Relaxed structures: P3112 V6C5(10-12) on Cmcm CrB(021)

1 cell of V6C5(10-12) on 6 of CrB(021), with [1-210] along [1-12]; the film is strained by +0.0% and −0.5% in the plane and +0.3% along its normal. The learned potential PET-MAD placed the film on the substrate, for up to three pairs of terminations. DFT then relaxed up to 6 Å on each side of the interface, with the rest of the substrate held and the rest of the film rigid, and the same atoms of each slab alone.

The interface (60 B, 60 C, 60 Cr and 72 V atoms), relaxed in r2SCAN+rVV10:
252
Lattice="-1.4523 4.8553 0 -15.9757 -4.8553 0 0 0 40.32" pbc="T T F"
B -15.976 -0.986 7.352
B -13.072 -0.986 7.352
B -10.167 -0.986 7.352
B -7.262 -0.986 7.352
B -4.358 -0.986 7.352
B -2.905 3.87 7.352
B -15.977 -2.671 7.673
B -13.072 -2.671 7.673
B -10.167 -2.671 7.673
B -8.715 2.184 7.673
B -5.81 2.184 7.673
B -2.906 2.184 7.673
Cr -14.522 -4.119 8.409
Cr -13.07 0.736 8.409
Cr -10.165 0.736 8.409
Cr -7.26 0.736 8.409
Cr -4.356 0.736 8.409
Cr -1.451 0.736 8.409
Cr -14.522 -1.457 8.655
Cr -11.617 -1.457 8.655
Cr -8.713 -1.457 8.655
Cr -5.808 -1.457 8.655
Cr -4.356 3.399 8.655
Cr -1.451 3.399 8.655
B -15.976 -2.838 9.408
B -13.071 -2.838 9.408
B -10.166 -2.838 9.408
B -8.714 2.018 9.408
B -5.809 2.018 9.408
B -2.904 2.018 9.408
B -15.976 -4.501 9.929
B -14.524 0.354 9.929
B -11.619 0.354 9.929
B -8.714 0.354 9.929
B -5.81 0.354 9.929
B -2.905 0.354 9.929
Cr -15.975 -1.005 10.756
Cr -13.07 -1.005 10.756
Cr -10.165 -1.005 10.756
Cr -7.261 -1.005 10.756
Cr -4.356 -1.005 10.756
Cr -2.904 3.85 10.756
Cr -14.522 -3.185 10.943
Cr -11.618 -3.185 10.943
Cr -10.165 1.67 10.943
Cr -7.261 1.67 10.943
Cr -4.356 1.67 10.943
Cr -1.451 1.67 10.943
B -15.976 -4.545 11.716
B -14.524 0.31 11.716
B -11.619 0.31 11.716
B -8.715 0.31 11.716
B -5.81 0.31 11.716
B -2.905 0.31 11.716
B -14.523 -1.37 12.268
B -11.619 -1.37 12.268
B -8.714 -1.37 12.268
B -5.809 -1.37 12.268
B -4.357 3.486 12.268
B -1.452 3.486 12.268
Cr -15.976 -2.737 13.057
Cr -13.071 -2.737 13.057
Cr -10.166 -2.737 13.057
Cr -8.714 2.118 13.057
Cr -5.809 2.118 13.057
Cr -2.905 2.118 13.057
Cr -15.977 -0.043 13.238
Cr -13.068 -0.045 13.241
Cr -10.166 -0.044 13.245
Cr -7.262 -0.042 13.245
Cr -4.361 -0.039 13.242
Cr -1.454 -0.045 13.241
B -14.517 -1.416 14.036
B -8.707 -1.422 14.043
B -5.818 -1.412 14.039
B -4.367 3.44 14.031
B -1.44 3.443 14.019
B -11.618 -1.427 14.051
B -14.523 -3.103 14.586
B -11.612 -3.123 14.592
B -10.161 1.748 14.613
B -7.26 1.752 14.591
B -4.362 1.757 14.597
B -1.456 1.765 14.586
Cr -15.991 -4.458 15.357
Cr -14.537 0.367 15.385
Cr -11.594 0.375 15.396
Cr -8.712 0.387 15.391
Cr -5.795 0.383 15.388
Cr -2.91 0.414 15.375
Cr -15.98 -1.76 15.549
Cr -2.9 3.113 15.518
Cr -13.063 -1.804 15.611
Cr -10.153 -1.793 15.604
Cr -7.264 -1.776 15.599
Cr -5.808 3.087 15.578
B -11.617 -3.257 16.336
B -14.525 -3.126 16.329
B -7.238 1.741 16.34
B -10.205 1.687 16.4
B -4.325 1.659 16.377
B -1.52 1.734 16.356
B -16.019 0.026 16.926
B -7.258 0.046 16.927
B -1.449 0.098 16.95
B -13.096 -0.067 16.956
B -10.104 0.013 17.044
B -4.337 0.028 17.003
Cr -4.248 3.495 17.447
Cr -11.53 -1.399 17.5
Cr -15.984 -3.395 17.732
Cr -8.623 -1.324 17.736
Cr -1.484 3.523 17.651
Cr -5.786 -1.217 17.822
Cr -5.849 1.423 17.831
Cr -8.692 1.482 17.787
Cr -13.153 -3.498 17.874
Cr -14.643 -1.272 17.859
Cr -11.702 1.187 17.966
Cr -2.914 1.287 18.07
C -16.253 0.038 18.601
C -7.362 0.082 18.573
C -11.638 -2.758 18.844
C -2.969 3.066 18.871
V -0.988 0.025 19.502
V -9.778 0.183 19.501
V -4.925 3.468 19.611
V -14.711 -3.034 19.718
V -12.343 -1.237 19.748
V -7.294 1.847 19.759
C -9.271 2.103 19.819
C -14.192 -1.093 20.017
C -5.37 -1.136 20.032
C -2.92 0.505 20.007
C -11.636 0.538 20.057
V -7.338 -0.835 20.384
V -13.598 0.991 20.434
V -9.649 -2.505 20.781
V -15.961 -0.707 20.758
V -4.886 0.687 20.762
V -2.567 2.396 20.753
C -9.196 -0.584 21.308
C -1.96 4.276 21.331
C -14.026 -3.814 21.4
C -11.671 -2.118 21.394
C -6.797 1.007 21.406
C -4.366 2.673 21.377
V -11.058 -0.274 21.918
V -2.433 -0.184 21.85
V -13.634 -2.015 21.973
V -8.715 1.18 21.951
V -6.177 2.958 21.997
V -16.033 -3.578 22.072
C -15.517 -1.566 22.572
C -4.385 0 22.588
C -1.961 1.632 22.588
C -10.669 1.664 22.554
V -1.398 3.522 23.116
V -11.18 -2.78 23.215
V -6.33 0.428 23.226
V -3.876 1.789 23.194
V -8.82 -1.272 23.283
V -15.143 0.365 23.308
C -13.1 -2.616 23.846
C -10.68 -0.99 23.848
C -8.265 0.602 23.839
C -5.837 2.237 23.834
C -15.535 -4.245 23.866
V -10.248 0.959 24.317
V -15.023 -2.242 24.354
V -4.056 -0.695 24.496
V -1.439 1.044 24.51
V -12.568 -0.769 24.604
V -7.801 2.439 24.567
C -8.266 -2.043 25.092
C -14.555 -0.414 25.082
C -5.843 -0.422 25.09
C -12.133 1.187 25.078
C -3.412 1.178 25.083
C -1.004 2.817 25.088
V -12.524 -3.416 25.63
V -5.35 1.571 25.6
V -10.18 -1.878 25.699
V -16.543 -0.266 25.663
V -7.636 -0.149 25.676
V -2.954 3.025 25.826
C -12.147 -1.449 26.34
C -0.993 0.175 26.314
C -7.31 1.762 26.35
C -4.875 3.393 26.331
V -2.843 0.401 26.868
V -5.331 -1.302 26.961
V -14.12 -1.023 26.972
V -9.263 2.214 26.975
V -16.607 -2.726 27.056
V -11.757 0.516 27.058
C -9.739 -2.482 27.604
C -16.029 -0.847 27.59
C -7.299 -0.848 27.58
C -13.607 0.769 27.605
C -2.478 2.365 27.611
V -11.715 -2.135 28.073
V -1.968 4.374 28.11
V -6.963 1.058 28.238
V -14.044 -3.851 28.338
V -9.273 -0.653 28.322
V -4.358 2.797 28.258
C -16.03 -3.498 28.831
C -13.606 -1.9 28.821
C -11.191 -0.271 28.841
C -2.477 -0.273 28.824
C -8.765 1.342 28.822
C -6.335 2.947 28.819
V -6.814 -1.532 29.339
V -15.464 -1.636 29.398
V -2.033 1.508 29.428
V -10.567 1.612 29.429
V -13.108 -0.105 29.459
V -4.415 -0.05 29.568
C -8.776 -1.325 30.089
C -15.071 0.324 30.084
C -6.342 0.296 30.066
C -3.921 1.932 30.062
V -5.821 2.185 30.599
V -15.589 -4.126 30.68
V -13.211 -2.587 30.719
V -10.731 -0.872 30.698
V -8.268 0.553 30.666
V -3.525 3.871 30.709
C -15.091 -2.305 31.349
C -1.529 0.915 31.342
C -12.659 -0.699 31.356
C -3.963 -0.721 31.359
C -10.224 0.933 31.353
V -14.642 -0.328 31.834
V -8.395 -1.995 31.88
V -5.905 -0.307 31.904
V -3.476 1.301 31.856
V -12.198 1.225 31.972
V -1.058 2.844 31.961
C -12.64 -3.386 32.694
C -10.194 -1.768 32.688
C -16.507 -0.162 32.675
C -7.769 -0.189 32.672
C -5.407 1.464 32.657
C -2.972 3.084 32.694
V -7.361 1.749 32.805
V -12.077 -1.553 32.946
V -0.963 0.053 32.939
V -14.546 -3.187 32.986
V -9.649 0.097 32.979
V -4.896 3.274 32.962

The strained slab of P3112 V6C5(10-12) alone (60 C and 72 V atoms), relaxed in r2SCAN+rVV10:
132
Lattice="-1.4523 4.8553 0 -15.9757 -4.8553 0 0 0 28" pbc="T T F"
C -12.674 -3.083 6.984
C -7.905 0.173 6.956
C -3.077 3.191 7.025
C -16.63 0.206 7.054
V -14.432 -3.004 7.565
V -0.994 -0.033 7.629
V -12.245 -1.326 7.745
V -9.677 0.358 7.683
V -4.834 3.514 7.685
V -7.397 1.874 7.752
C -5.351 -1.119 8.047
C -14.072 -1.048 8.126
C -11.611 0.545 8.054
C -2.941 0.469 8.125
C -9.23 2.151 8.195
V -7.326 -0.726 8.505
V -13.537 0.923 8.554
V -15.938 -0.648 8.733
V -2.594 2.348 8.766
V -9.656 -2.514 8.931
V -4.869 0.64 8.885
C -14.027 -3.755 9.389
C -11.648 -2.115 9.41
C -9.206 -0.548 9.395
C -6.806 1.067 9.415
C -4.383 2.657 9.42
C -1.942 4.248 9.391
V -13.617 -1.989 10.035
V -11.074 -0.275 10.009
V -2.435 -0.222 9.995
V -16.03 -3.564 10.143
V -8.719 1.243 10.068
V -6.188 2.94 10.06
C -15.508 -1.566 10.618
C -1.954 1.63 10.645
C -10.68 1.676 10.65
C -4.394 0.007 10.661
V -1.392 3.52 11.161
V -11.195 -2.766 11.283
V -6.338 0.452 11.283
V -3.866 1.822 11.268
V -8.817 -1.23 11.368
V -15.127 0.369 11.363
C -15.528 -4.233 11.915
C -13.1 -2.602 11.909
C -10.68 -0.978 11.924
C -8.266 0.619 11.935
C -5.837 2.247 11.902
V -15.019 -2.228 12.42
V -10.243 0.974 12.383
V -4.051 -0.68 12.562
V -1.435 1.058 12.576
V -7.797 2.454 12.632
V -12.564 -0.755 12.67
C -14.55 -0.4 13.147
C -12.129 1.201 13.144
C -3.407 1.192 13.149
C -8.262 -2.029 13.158
C -5.839 -0.408 13.156
C -1 2.831 13.154
V -12.52 -3.402 13.696
V -16.539 -0.252 13.729
V -7.632 -0.135 13.741
V -5.346 1.585 13.665
V -10.176 -1.864 13.765
V -2.95 3.039 13.892
C -12.143 -1.435 14.406
C -0.989 0.189 14.38
C -7.306 1.776 14.416
C -4.871 3.407 14.397
V -2.839 0.415 14.934
V -5.327 -1.288 15.026
V -14.116 -1.009 15.038
V -9.258 2.228 15.04
V -16.603 -2.712 15.122
V -11.753 0.53 15.124
C -7.295 -0.834 15.645
C -9.735 -2.468 15.669
C -16.025 -0.833 15.656
C -13.602 0.783 15.67
C -2.474 2.379 15.676
V -11.711 -2.121 16.139
V -1.964 4.388 16.175
V -6.959 1.072 16.303
V -4.354 2.811 16.324
V -14.04 -3.837 16.404
V -9.269 -0.639 16.387
C -16.026 -3.483 16.896
C -13.602 -1.886 16.887
C -11.187 -0.257 16.907
C -2.473 -0.259 16.89
C -8.761 1.356 16.887
C -6.33 2.961 16.885
V -6.809 -1.518 17.405
V -15.46 -1.622 17.463
V -13.104 -0.09 17.525
V -2.029 1.522 17.494
V -10.563 1.626 17.494
V -4.411 -0.036 17.634
C -15.067 0.338 18.15
C -6.338 0.31 18.132
C -3.917 1.946 18.128
C -8.772 -1.31 18.154
V -15.585 -4.112 18.746
V -8.264 0.567 18.732
V -5.817 2.2 18.665
V -13.207 -2.573 18.785
V -10.727 -0.858 18.764
V -3.521 3.885 18.775
C -15.086 -2.291 19.415
C -12.655 -0.684 19.421
C -3.959 -0.707 19.425
C -10.22 0.947 19.419
C -1.525 0.929 19.408
V -8.391 -1.981 19.946
V -14.638 -0.314 19.9
V -3.472 1.315 19.922
V -5.901 -0.293 19.97
V -12.194 1.24 20.038
V -1.054 2.858 20.026
C -7.765 -0.175 20.738
C -16.503 -0.147 20.741
C -5.403 1.478 20.723
C -12.636 -3.372 20.76
C -10.19 -1.754 20.754
C -2.968 3.098 20.76
V -7.356 1.764 20.87
V -12.073 -1.539 21.011
V -9.645 0.111 21.045
V -0.959 0.067 21.005
V -4.892 3.288 21.028
V -14.542 -3.173 21.052

The interface (60 B, 60 C, 60 Cr and 72 V atoms), relaxed in r2SCAN+rVV10:
252
Lattice="-1.4523 4.8553 0 -15.9757 -4.8553 0 0 0 40.32" pbc="T T F"
B -15.976 -0.986 6.942
B -13.072 -0.986 6.942
B -10.167 -0.986 6.942
B -7.262 -0.986 6.942
B -4.358 -0.986 6.942
B -2.905 3.87 6.942
B -15.977 -2.671 7.263
B -13.072 -2.671 7.263
B -10.167 -2.671 7.263
B -8.715 2.184 7.263
B -5.81 2.184 7.263
B -2.906 2.184 7.263
Cr -14.522 -4.119 7.999
Cr -13.07 0.736 7.999
Cr -10.165 0.736 7.999
Cr -7.26 0.736 7.999
Cr -4.356 0.736 7.999
Cr -1.451 0.736 7.999
Cr -14.522 -1.457 8.245
Cr -11.617 -1.457 8.245
Cr -8.713 -1.457 8.245
Cr -5.808 -1.457 8.245
Cr -4.356 3.399 8.245
Cr -1.451 3.399 8.245
B -15.976 -2.838 8.998
B -13.071 -2.838 8.998
B -10.166 -2.838 8.998
B -8.714 2.018 8.998
B -5.809 2.018 8.998
B -2.904 2.018 8.998
B -15.976 -4.501 9.519
B -14.524 0.354 9.519
B -11.619 0.354 9.519
B -8.714 0.354 9.519
B -5.81 0.354 9.519
B -2.905 0.354 9.519
Cr -15.975 -1.005 10.346
Cr -13.07 -1.005 10.346
Cr -10.165 -1.005 10.346
Cr -7.261 -1.005 10.346
Cr -4.356 -1.005 10.346
Cr -2.904 3.85 10.346
Cr -14.522 -3.185 10.533
Cr -11.618 -3.185 10.533
Cr -10.165 1.67 10.533
Cr -7.261 1.67 10.533
Cr -4.356 1.67 10.533
Cr -1.451 1.67 10.533
B -15.976 -4.545 11.306
B -14.524 0.31 11.306
B -11.619 0.31 11.306
B -8.715 0.31 11.306
B -5.81 0.31 11.306
B -2.905 0.31 11.306
B -14.523 -1.37 11.858
B -11.619 -1.37 11.858
B -8.714 -1.37 11.858
B -5.809 -1.37 11.858
B -4.357 3.486 11.858
B -1.452 3.486 11.858
Cr -15.976 -2.737 12.647
Cr -13.071 -2.737 12.647
Cr -10.166 -2.737 12.647
Cr -8.714 2.118 12.647
Cr -5.809 2.118 12.647
Cr -2.905 2.118 12.647
Cr -15.98 -0.04 12.841
Cr -13.078 -0.045 12.835
Cr -10.171 -0.045 12.82
Cr -7.261 -0.046 12.825
Cr -4.352 -0.044 12.836
Cr -1.45 -0.033 12.84
B -14.533 -1.424 13.628
B -11.625 -1.421 13.621
B -8.716 -1.423 13.611
B -5.81 -1.425 13.62
B -4.345 3.444 13.632
B -1.446 3.446 13.636
B -14.54 -3.109 14.205
B -11.63 -3.11 14.172
B -10.177 1.741 14.167
B -7.26 1.734 14.168
B -4.341 1.751 14.183
B -1.445 1.761 14.217
Cr -8.728 0.366 14.931
Cr -5.784 0.373 14.945
Cr -15.98 -4.458 15.021
Cr -14.536 0.383 14.972
Cr -11.639 0.391 14.955
Cr -2.89 0.402 15.003
Cr -10.168 -1.776 15.136
Cr -7.268 -1.794 15.148
Cr -15.973 -1.765 15.179
Cr -13.09 -1.787 15.165
Cr -5.811 3.074 15.156
Cr -2.887 3.098 15.173
B -11.654 -3.2 15.931
B -10.22 1.722 15.926
B -7.242 1.661 15.927
B -4.364 1.658 15.945
B -14.52 -3.181 16.004
B -1.44 1.756 16.03
B -10.205 0.012 16.519
B -7.251 -0.005 16.485
B -13.076 0.021 16.591
B -4.341 0.018 16.625
B -15.951 0.052 16.599
B -1.431 0.102 16.628
Cr -11.574 -1.362 17.087
Cr -5.846 -1.36 17.139
Cr -4.287 3.514 17.082
Cr -14.539 -1.363 17.167
Cr -8.674 -1.285 17.327
Cr -8.76 1.289 17.266
Cr -5.813 1.323 17.447
Cr -11.673 1.452 17.438
Cr -1.391 3.607 17.37
Cr -13.031 -3.494 17.489
Cr -15.971 -3.439 17.547
Cr -2.948 1.483 17.487
V -12.988 -0.856 18.765
V -4.21 -1.248 18.878
V -1.707 0.102 18.947
V -10.422 0.198 18.877
C -3.652 3.038 19.014
C -11.019 -1.713 19.079
C -17.217 -0.034 19.122
C -8.488 0 19.086
V -7.945 1.974 19.098
C -6.083 1.661 19.398
V -1.72 2.823 19.737
V -6.592 -0.286 19.77
V -15.443 -0.376 19.922
V -11.389 -3.462 20.041
V -9.008 -1.858 20.005
V -4.205 1.366 20.058
C -15.827 -2.144 20.54
C -13.449 -0.488 20.61
C -2.209 1.016 20.602
C -10.99 1.076 20.617
C -7.126 -2.11 20.702
C -4.701 -0.513 20.656
V -11.476 -0.907 21.032
V -16.237 -3.915 21.118
V -2.807 -0.836 21.184
V -13.892 -2.344 21.283
V -9.181 0.789 21.252
V -6.62 2.543 21.261
C -14.388 -4.371 21.741
C -11.962 -2.721 21.816
C -9.538 -1.11 21.819
C -4.652 2.101 21.825
V -10.041 -2.889 22.44
V -13.992 0.257 22.357
V -2.698 1.684 22.437
V -7.589 -1.521 22.49
V -16.22 -1.443 22.537
V -5.065 0.17 22.549
C -14.361 -1.7 23.078
C -5.641 -1.691 23.12
C -3.203 -0.106 23.088
C -9.535 1.514 23.073
C -0.796 1.518 23.052
V -14.874 -3.703 23.561
V -5.104 2.8 23.569
V -12.478 -2.137 23.739
V -9.863 -0.401 23.749
V -7.554 1.327 23.821
V -1.327 -0.324 23.852
C -12.905 -3.905 24.326
C -10.497 -2.267 24.321
C -16.782 -0.675 24.32
C -8.066 -0.667 24.328
C -5.643 0.954 24.33
C -3.228 2.579 24.316
V -10.011 2.196 24.838
V -6.272 -0.94 24.914
V -14.794 -0.822 24.901
V -3.729 0.79 24.937
V -1.384 2.327 24.868
V -12.407 0.742 25.064
C -12.915 -1.263 25.552
C -10.486 0.374 25.569
C -1.762 0.361 25.578
C -8.051 2.004 25.588
V -11.065 -1.489 26.106
V -17.216 -0.066 26.21
V -8.578 0.213 26.199
V -6.098 1.553 26.213
V -13.278 -3.218 26.294
V -3.604 3.251 26.296
C -11.431 -3.453 26.849
C -15.308 -0.242 26.828
C -6.609 -0.241 26.818
C -4.17 1.394 26.842
C -1.754 2.998 26.843
V -13.393 -0.607 27.348
V -2.193 1.046 27.311
V -11.002 0.961 27.504
V -8.385 2.7 27.49
V -15.848 -2.081 27.598
V -4.64 -0.434 27.56
C -13.854 -2.452 28.066
C -11.434 -0.817 28.072
C -2.715 -0.819 28.077
C -9.025 0.818 28.057
C -0.305 0.82 28.076
C -6.598 2.434 28.087
V -14.428 -4.309 28.629
V -7.091 0.442 28.578
V -11.878 -2.583 28.658
V -4.81 2.152 28.662
V -2.255 3.898 28.701
V -9.482 -1.04 28.797
C -9.998 -3.032 29.295
C -16.27 -1.406 29.335
C -7.564 -1.376 29.317
C -5.136 0.259 29.336
V -9.558 1.607 29.808
V -14.298 -1.835 29.904
V -3.2 -0.215 29.926
V -5.666 -1.537 29.958
V -11.819 -0.115 29.983
V -0.666 1.504 30.009
C -14.774 -3.632 30.6
C -12.386 -1.999 30.586
C -9.966 -0.371 30.572
C -1.25 -0.36 30.603
C -5.108 2.866 30.569
V -10.448 -2.44 31.079
V -16.678 -0.773 31.071
V -8.099 -0.777 31.215
V -5.444 0.981 31.201
V -12.874 -3.823 31.5
V -3.147 2.68 31.493
C -8.546 -2.552 31.82
C -14.812 -0.928 31.817
C -3.655 0.696 31.801
C -6.127 -0.859 31.88
C -12.331 0.648 31.957
C -1.207 2.29 31.967
V -12.983 -1.213 32.247
V -10.327 0.504 32.239
V -15.228 -2.732 32.302
V -1.872 0.403 32.263
V -8.064 2.065 32.282
V -5.593 3.527 32.319
C -8.548 0.239 33.023
C -6.211 1.775 33.033
C -3.741 3.549 33.038
C -13.454 -2.927 33.051
V -6.759 0.088 33.417

The strained slab of P3112 V6C5(10-12) alone (60 C and 72 V atoms), relaxed in r2SCAN+rVV10:
132
Lattice="-1.4523 4.8553 0 -15.9757 -4.8553 0 0 0 28" pbc="T T F"
V -12.779 -1.361 6.75
V -10.457 0.217 6.749
V -1.682 0.15 6.767
V -8.018 1.838 6.804
V -5.606 3.443 6.752
C -10.945 -1.685 7.007
C -3.701 3.193 7.045
C -8.551 -0.003 7.077
C -6.131 1.599 7.06
C -17.31 -0.103 7.168
V -6.624 -0.29 7.734
V -1.844 2.934 7.845
V -9.06 -1.807 7.866
V -15.512 -0.369 7.928
V -12.837 1.375 7.919
V -4.257 1.394 7.907
C -13.481 -0.513 8.318
C -15.857 -2.162 8.37
C -4.71 -0.55 8.426
C -2.266 1.019 8.384
C -10.997 1.072 8.441
C -8.568 2.67 8.426
V -11.508 -0.902 8.935
V -2.825 -0.842 9.003
V -0.312 0.925 8.98
V -13.906 -2.378 9.123
V -9.179 0.781 9.06
V -6.65 2.49 9.053
C -15.86 0.467 9.631
C -11.963 -2.762 9.662
C -9.539 -1.133 9.666
C -4.69 2.064 9.653
V -13.973 0.205 10.18
V -10.04 -2.925 10.271
V -7.575 -1.566 10.284
V -2.724 1.656 10.278
V -16.243 -1.485 10.402
V -5.095 0.117 10.36
C -14.37 -1.734 10.921
C -3.226 -0.142 10.923
C -9.531 1.487 10.907
C -0.819 1.485 10.909
C -7.098 3.116 10.928
V -14.884 -3.727 11.413
V -5.123 2.763 11.389
V -12.487 -2.173 11.573
V -9.863 -0.431 11.578
V -1.344 -0.355 11.69
V -7.563 1.293 11.656
C -3.24 2.543 12.149
C -10.508 -2.303 12.154
C -16.793 -0.711 12.152
C -8.077 -0.703 12.161
C -14.368 0.914 12.159
C -5.654 0.918 12.163
V -6.283 -0.976 12.747
V -14.805 -0.859 12.734
V -10.022 2.159 12.671
V -1.396 2.291 12.701
V -3.74 0.753 12.77
V -12.418 0.706 12.897
C -12.926 -1.3 13.385
C -10.497 0.337 13.402
C -1.773 0.325 13.411
C -8.062 1.968 13.421
V -11.076 -1.525 13.939
V -17.228 -0.102 14.043
V -8.589 0.177 14.032
V -6.11 1.516 14.046
V -13.289 -3.254 14.127
V -3.615 3.215 14.129
C -15.319 -0.278 14.661
C -6.62 -0.277 14.651
C -12.894 1.366 14.681
C -4.181 1.357 14.675
C -1.766 2.961 14.675
V -2.204 1.01 15.144
V -13.404 -0.644 15.18
V -11.013 0.925 15.337
V -8.396 2.664 15.323
V -15.859 -2.117 15.431
V -4.651 -0.47 15.393
C -13.865 -2.488 15.899
C -11.445 -0.853 15.905
C -9.036 0.781 15.889
C -0.316 0.784 15.909
C -6.609 2.398 15.92
C -4.179 4 15.91
V -7.102 0.405 16.411
V -14.44 -4.345 16.462
V -11.889 -2.62 16.491
V -4.821 2.116 16.495
V -2.266 3.861 16.534
V -9.493 -1.076 16.629
C -7.575 -1.412 17.15
C -11.461 1.787 17.128
C -16.281 -1.442 17.168
C -5.147 0.222 17.169
V -9.569 1.57 17.641
V -14.309 -1.871 17.736
V -5.677 -1.574 17.791
V -3.212 -0.251 17.759
V -11.83 -0.151 17.816
V -0.677 1.467 17.842
C -14.785 -3.669 18.433
C -12.397 -2.035 18.419
C -9.977 -0.407 18.405
C -5.12 2.829 18.402
C -2.714 4.459 18.436
V -10.459 -2.477 18.912
V -16.689 -0.81 18.904
V -8.11 -0.814 19.048
V -5.455 0.945 19.034
V -12.886 -3.86 19.333
V -3.158 2.644 19.326
C -3.666 0.66 19.634
C -8.557 -2.588 19.653
C -14.823 -0.965 19.65
C -6.138 -0.895 19.713
C -12.342 0.611 19.79
C -1.218 2.254 19.799
V -15.239 -2.769 20.134
V -12.994 -1.249 20.08
V -1.883 0.367 20.096
V -10.338 0.468 20.072
V -8.075 2.028 20.115
V -5.604 3.49 20.151
C -13.465 -2.964 20.884
C -8.559 0.202 20.855
C -6.222 1.738 20.865
C -3.752 3.513 20.871
V -6.77 0.051 21.25
